Relaxed structures from a DFT study of CH3CH2CH2C adsorbed on Ru(10-15)

They can include metastable forms and reference structures, such as a clean host or a free molecule. Learned potentials proposed many of the starting structures, and made any amorphous part.

A slab (C4H7Ru80), relaxed in rev-vdW-DF2 with the first 40 atoms held:
91
Lattice="12.5651 0 0 -1.1695 10.7792 0 0 0 25" pbc="T T F"
Ru 6.883 0.747 6
Ru 6.591 3.442 6
Ru 6.299 6.136 6
Ru 6.006 8.831 6
Ru 0.308 0.034 6.134
Ru 0.016 2.728 6.134
Ru -0.276 5.423 6.134
Ru -0.569 8.118 6.134
Ru 4.544 1.856 6.803
Ru 4.252 4.551 6.803
Ru 3.96 7.246 6.803
Ru 3.667 9.941 6.803
Ru 10.535 1.143 6.937
Ru 10.242 3.838 6.937
Ru 9.95 6.533 6.937
Ru 9.657 9.227 6.937
Ru 2.498 0.271 7.607
Ru 2.205 2.966 7.607
Ru 1.913 5.661 7.607
Ru 1.621 8.355 7.607
Ru 8.196 2.252 7.741
Ru 7.903 4.947 7.741
Ru 7.611 7.642 7.741
Ru 7.318 10.337 7.741
Ru 0.159 1.381 8.411
Ru -0.134 4.075 8.411
Ru -0.426 6.77 8.411
Ru -0.718 9.465 8.411
Ru 6.149 0.667 8.544
Ru 5.857 3.362 8.544
Ru 5.564 6.057 8.544
Ru 5.272 8.752 8.544
Ru 10.385 2.49 9.214
Ru 10.092 5.185 9.214
Ru 9.8 7.88 9.214
Ru 9.508 10.574 9.214
Ru 3.81 1.777 9.348
Ru 3.518 4.471 9.348
Ru 3.225 7.166 9.348
Ru 2.933 9.861 9.348
Ru 8.34 0.906 10.003
Ru 8.054 3.6 10.009
Ru 7.767 6.296 10.009
Ru 7.469 8.992 10.009
Ru 1.769 0.188 10.121
Ru 1.478 2.886 10.122
Ru 1.181 5.584 10.109
Ru 0.889 8.272 10.112
Ru 5.999 2.018 10.797
Ru 5.71 4.711 10.796
Ru 5.417 7.406 10.798
Ru 5.125 10.097 10.797
Ru 11.995 1.302 10.919
Ru 11.682 3.99 10.94
Ru 11.378 6.686 10.948
Ru 11.098 9.39 10.945
Ru 3.917 0.43 11.648
Ru 3.63 3.118 11.648
Ru 3.344 5.816 11.642
Ru 3.045 8.505 11.643
Ru 9.335 5.097 11.745
Ru 9.04 7.804 11.738
Ru 9.633 2.399 11.775
Ru 8.746 10.506 11.785
Ru 1.582 1.537 12.331
Ru 1.321 4.252 12.317
Ru 0.987 6.921 12.328
Ru 0.743 9.593 12.322
Ru 7.513 0.815 12.48
Ru 7.242 3.525 12.473
Ru 6.967 6.21 12.471
Ru 6.657 8.897 12.477
Ru 11.847 2.653 13.089
Ru 11.621 5.323 13.083
Ru 11.329 8.043 13.076
Ru 10.973 10.758 13.103
Ru 5.3 1.944 13.231
Ru 5.024 4.636 13.231
Ru 4.732 7.33 13.232
Ru 4.423 10.019 13.228
C 10.365 1.123 13.387
H 8.634 1.297 14.688
C 9.731 1.122 14.777
H 10.735 9.816 14.865
H 8.304 9.78 15.098
H 10.106 2 15.345
C 8.805 10.631 15.595
C 10.282 10.317 15.787
H 12.052 0.421 16.05
H 10.452 9.543 16.551
H 8.328 10.756 16.582

A slab (C4H7Ru80), relaxed in rev-vdW-DF2 with the first 40 atoms held:
91
Lattice="12.5651 0 0 -1.1695 10.7792 0 0 0 25" pbc="T T F"
Ru 6.883 0.747 6
Ru 6.591 3.442 6
Ru 6.299 6.136 6
Ru 6.006 8.831 6
Ru 0.308 0.034 6.134
Ru 0.016 2.728 6.134
Ru -0.276 5.423 6.134
Ru -0.569 8.118 6.134
Ru 4.544 1.856 6.803
Ru 4.252 4.551 6.803
Ru 3.96 7.246 6.803
Ru 3.667 9.941 6.803
Ru 10.535 1.143 6.937
Ru 10.242 3.838 6.937
Ru 9.95 6.533 6.937
Ru 9.657 9.227 6.937
Ru 2.498 0.271 7.607
Ru 2.205 2.966 7.607
Ru 1.913 5.661 7.607
Ru 1.621 8.355 7.607
Ru 8.196 2.252 7.741
Ru 7.903 4.947 7.741
Ru 7.611 7.642 7.741
Ru 7.318 10.337 7.741
Ru 0.159 1.381 8.411
Ru -0.134 4.075 8.411
Ru -0.426 6.77 8.411
Ru -0.718 9.465 8.411
Ru 6.149 0.667 8.544
Ru 5.857 3.362 8.544
Ru 5.564 6.057 8.544
Ru 5.272 8.752 8.544
Ru 10.385 2.49 9.214
Ru 10.092 5.185 9.214
Ru 9.8 7.88 9.214
Ru 9.508 10.574 9.214
Ru 3.81 1.777 9.348
Ru 3.518 4.471 9.348
Ru 3.225 7.166 9.348
Ru 2.933 9.861 9.348
Ru 8.346 0.905 10.009
Ru 8.059 3.602 10.01
Ru 7.761 6.297 10.009
Ru 7.463 8.99 10.003
Ru 1.77 0.192 10.122
Ru 1.473 2.889 10.109
Ru 1.181 5.577 10.112
Ru 0.891 8.273 10.121
Ru 6.002 2.017 10.796
Ru 5.71 4.711 10.798
Ru 5.417 7.402 10.797
Ru 5.122 10.102 10.797
Ru 11.974 1.295 10.94
Ru 11.67 3.992 10.948
Ru 11.39 6.695 10.945
Ru 11.118 9.387 10.919
Ru 3.922 0.423 11.648
Ru 3.636 3.121 11.642
Ru 3.337 5.81 11.643
Ru 3.04 8.514 11.648
Ru 9.627 2.402 11.745
Ru 9.333 5.109 11.738
Ru 9.039 7.811 11.784
Ru 8.756 10.483 11.775
Ru 1.613 1.557 12.317
Ru 1.279 4.226 12.329
Ru 1.035 6.898 12.322
Ru 0.705 9.621 12.331
Ru 7.534 0.83 12.473
Ru 7.26 3.516 12.471
Ru 6.95 6.202 12.477
Ru 6.636 8.899 12.48
Ru 11.913 2.628 13.083
Ru 11.622 5.348 13.076
Ru 11.266 8.063 13.103
Ru 10.97 10.737 13.089
Ru 5.316 1.941 13.231
Ru 5.024 4.635 13.232
Ru 4.715 7.324 13.228
Ru 4.423 10.028 13.231
C 9.488 9.207 13.387
H 7.754 9.377 14.685
C 8.851 9.201 14.776
H 11.034 7.129 14.873
H 8.596 7.079 15.086
H 9.224 10.077 15.348
C 9.091 7.929 15.59
C 10.567 7.617 15.794
H 11.161 8.5 16.073
H 10.731 6.837 16.553
H 8.605 8.047 16.573

A slab (C4H7Ru80), relaxed in rev-vdW-DF2 with the first 40 atoms held:
91
Lattice="12.5651 0 0 -1.1695 10.7792 0 0 0 25" pbc="T T F"
Ru 6.883 0.747 6
Ru 6.591 3.442 6
Ru 6.299 6.136 6
Ru 6.006 8.831 6
Ru 0.308 0.034 6.134
Ru 0.016 2.728 6.134
Ru -0.276 5.423 6.134
Ru -0.569 8.118 6.134
Ru 4.544 1.856 6.803
Ru 4.252 4.551 6.803
Ru 3.96 7.246 6.803
Ru 3.667 9.941 6.803
Ru 10.535 1.143 6.937
Ru 10.242 3.838 6.937
Ru 9.95 6.533 6.937
Ru 9.657 9.227 6.937
Ru 2.498 0.271 7.607
Ru 2.205 2.966 7.607
Ru 1.913 5.661 7.607
Ru 1.621 8.355 7.607
Ru 8.196 2.252 7.741
Ru 7.903 4.947 7.741
Ru 7.611 7.642 7.741
Ru 7.318 10.337 7.741
Ru 0.159 1.381 8.411
Ru -0.134 4.075 8.411
Ru -0.426 6.77 8.411
Ru -0.718 9.465 8.411
Ru 6.149 0.667 8.544
Ru 5.857 3.362 8.544
Ru 5.564 6.057 8.544
Ru 5.272 8.752 8.544
Ru 10.385 2.49 9.214
Ru 10.092 5.185 9.214
Ru 9.8 7.88 9.214
Ru 9.508 10.574 9.214
Ru 3.81 1.777 9.348
Ru 3.518 4.471 9.348
Ru 3.225 7.166 9.348
Ru 2.933 9.861 9.348
Ru 8.349 0.904 10.013
Ru 8.059 3.6 10.008
Ru 7.765 6.298 10.01
Ru 7.461 8.991 9.989
Ru 1.765 0.188 10.12
Ru 1.476 2.894 10.112
Ru 1.184 5.572 10.112
Ru 0.889 8.276 10.122
Ru 6.003 2.019 10.794
Ru 5.718 4.711 10.79
Ru 5.419 7.403 10.794
Ru 5.118 10.099 10.802
Ru 11.976 1.298 10.923
Ru 11.671 3.991 10.937
Ru 11.395 6.694 10.924
Ru 11.089 9.385 10.947
Ru 3.922 0.424 11.641
Ru 3.631 3.119 11.649
Ru 3.043 8.512 11.641
Ru 9.633 2.403 11.741
Ru 9.339 5.109 11.743
Ru 3.338 5.816 11.65
Ru 9.035 7.804 11.743
Ru 8.747 10.488 11.746
Ru 1.597 1.576 12.313
Ru 1.283 4.225 12.324
Ru 1.022 6.883 12.316
Ru 0.76 9.623 12.384
Ru 7.542 0.822 12.473
Ru 7.262 3.515 12.468
Ru 6.964 6.21 12.469
Ru 6.672 8.905 12.47
Ru 11.892 2.623 13.081
Ru 11.593 5.374 13.079
Ru 11.257 7.954 13.144
Ru 12.135 0.026 13.15
Ru 5.327 1.952 13.23
Ru 5.028 4.636 13.224
Ru 4.743 7.325 13.229
Ru 4.427 10.024 13.245
C -0.353 9.488 14.054
H 2.559 10.256 14.685
H 1.566 7.967 15.212
C -0.005 9.426 15.523
C 2.527 9.845 15.721
C 1.385 8.844 15.86
H -0.778 8.813 16.026
H 3.498 9.377 15.955
H -0.098 10.44 15.959
H 2.401 10.712 16.39
H 1.359 8.472 16.897

A slab (C4H7Ru80), relaxed in rev-vdW-DF2 with the first 40 atoms held:
91
Lattice="12.5651 0 0 -1.1695 10.7792 0 0 0 25" pbc="T T F"
Ru 6.883 0.747 6
Ru 6.591 3.442 6
Ru 6.299 6.136 6
Ru 6.006 8.831 6
Ru 0.308 0.034 6.134
Ru 0.016 2.728 6.134
Ru -0.276 5.423 6.134
Ru -0.569 8.118 6.134
Ru 4.544 1.856 6.803
Ru 4.252 4.551 6.803
Ru 3.96 7.246 6.803
Ru 3.667 9.941 6.803
Ru 10.535 1.143 6.937
Ru 10.242 3.838 6.937
Ru 9.95 6.533 6.937
Ru 9.657 9.227 6.937
Ru 2.498 0.271 7.607
Ru 2.205 2.966 7.607
Ru 1.913 5.661 7.607
Ru 1.621 8.355 7.607
Ru 8.196 2.252 7.741
Ru 7.903 4.947 7.741
Ru 7.611 7.642 7.741
Ru 7.318 10.337 7.741
Ru 0.159 1.381 8.411
Ru -0.134 4.075 8.411
Ru -0.426 6.77 8.411
Ru -0.718 9.465 8.411
Ru 6.149 0.667 8.544
Ru 5.857 3.362 8.544
Ru 5.564 6.057 8.544
Ru 5.272 8.752 8.544
Ru 10.385 2.49 9.214
Ru 10.092 5.185 9.214
Ru 9.8 7.88 9.214
Ru 9.508 10.574 9.214
Ru 3.81 1.777 9.348
Ru 3.518 4.471 9.348
Ru 3.225 7.166 9.348
Ru 2.933 9.861 9.348
Ru 8.347 0.908 10.01
Ru 8.046 3.598 10.002
Ru 7.763 6.294 10.01
Ru 7.475 8.99 10.011
Ru 1.766 0.188 10.109
Ru 1.476 2.887 10.122
Ru 1.183 5.585 10.12
Ru 0.888 8.278 10.113
Ru 6.002 2.011 10.794
Ru 5.705 4.713 10.795
Ru 5.417 7.406 10.796
Ru 5.126 10.101 10.797
Ru 11.971 1.304 10.94
Ru 11.701 3.994 10.916
Ru 11.396 6.686 10.945
Ru 11.084 9.383 10.95
Ru 3.922 0.421 11.644
Ru 3.626 3.125 11.645
Ru 3.336 5.812 11.65
Ru 3.05 8.514 11.641
Ru 9.044 7.79 11.739
Ru 8.749 10.497 11.745
Ru 9.624 2.425 11.791
Ru 9.335 5.086 11.779
Ru 1.621 1.515 12.317
Ru 1.293 4.224 12.327
Ru 1.035 6.959 12.318
Ru 0.693 9.619 12.329
Ru 7.534 0.813 12.477
Ru 7.219 3.511 12.473
Ru 6.951 6.213 12.473
Ru 6.674 8.906 12.472
Ru 11.856 2.645 13.081
Ru 11.557 5.328 13.11
Ru 11.325 8.045 13.079
Ru 11.029 10.767 13.083
Ru 5.301 1.936 13.226
Ru 5.01 4.638 13.229
Ru 4.731 7.332 13.23
Ru 4.44 10.024 13.232
C 10.092 3.817 13.413
C 9.483 3.764 14.818
H 8.699 4.542 14.908
H 8.983 2.791 14.969
H -0.462 5.251 15.01
H 10.575 6.144 15.55
C 11.26 5.311 15.776
H 11.253 3.151 15.919
C 10.524 3.983 15.923
H 11.835 5.585 16.674
H 10.015 3.951 16.901

A slab (C4H7Ru80), relaxed in rev-vdW-DF2 with the first 40 atoms held:
91
Lattice="12.5651 0 0 -1.1695 10.7792 0 0 0 25" pbc="T T F"
Ru 6.883 0.747 6
Ru 6.591 3.442 6
Ru 6.299 6.136 6
Ru 6.006 8.831 6
Ru 0.308 0.034 6.134
Ru 0.016 2.728 6.134
Ru -0.276 5.423 6.134
Ru -0.569 8.118 6.134
Ru 4.544 1.856 6.803
Ru 4.252 4.551 6.803
Ru 3.96 7.246 6.803
Ru 3.667 9.941 6.803
Ru 10.535 1.143 6.937
Ru 10.242 3.838 6.937
Ru 9.95 6.533 6.937
Ru 9.657 9.227 6.937
Ru 2.498 0.271 7.607
Ru 2.205 2.966 7.607
Ru 1.913 5.661 7.607
Ru 1.621 8.355 7.607
Ru 8.196 2.252 7.741
Ru 7.903 4.947 7.741
Ru 7.611 7.642 7.741
Ru 7.318 10.337 7.741
Ru 0.159 1.381 8.411
Ru -0.134 4.075 8.411
Ru -0.426 6.77 8.411
Ru -0.718 9.465 8.411
Ru 6.149 0.667 8.544
Ru 5.857 3.362 8.544
Ru 5.564 6.057 8.544
Ru 5.272 8.752 8.544
Ru 10.385 2.49 9.214
Ru 10.092 5.185 9.214
Ru 9.8 7.88 9.214
Ru 9.508 10.574 9.214
Ru 3.81 1.777 9.348
Ru 3.518 4.471 9.348
Ru 3.225 7.166 9.348
Ru 2.933 9.861 9.348
Ru 8.35 0.905 10.011
Ru 8.058 3.599 10.008
Ru 7.764 6.298 10.01
Ru 7.462 8.99 9.987
Ru 1.764 0.188 10.122
Ru 1.477 2.894 10.112
Ru 1.186 5.573 10.113
Ru 0.887 8.278 10.123
Ru 6.002 2.019 10.795
Ru 5.718 4.71 10.791
Ru 5.419 7.402 10.795
Ru 5.12 10.1 10.797
Ru 11.979 1.298 10.923
Ru 11.671 3.992 10.935
Ru 11.392 6.692 10.922
Ru 11.09 9.382 10.948
Ru 3.92 0.423 11.646
Ru 3.631 3.119 11.649
Ru 3.341 5.816 11.649
Ru 3.044 8.513 11.643
Ru 9.631 2.402 11.742
Ru 9.339 5.109 11.741
Ru 9.037 7.802 11.742
Ru 8.747 10.486 11.746
Ru 1.597 1.576 12.315
Ru 1.281 4.226 12.324
Ru 1.022 6.885 12.316
Ru 0.763 9.628 12.388
Ru 7.545 0.822 12.471
Ru 7.261 3.514 12.469
Ru 6.963 6.209 12.47
Ru 6.676 8.906 12.467
Ru 12.123 0.032 13.147
Ru 11.89 2.627 13.079
Ru 11.589 5.373 13.077
Ru 5.326 1.942 13.232
Ru 5.027 4.636 13.225
Ru 4.742 7.332 13.232
Ru 11.261 7.959 13.15
Ru 4.433 10.024 13.231
C -0.37 9.49 14.055
H 1.566 7.329 14.792
H 2.14 9.791 15.127
C 0.018 9.6 15.51
C 1.784 7.755 15.789
C 1.484 9.247 15.835
H -0.181 10.639 15.837
H 2.848 7.553 15.998
H -0.653 8.956 16.113
H 1.178 7.199 16.522
H 1.712 9.64 16.84
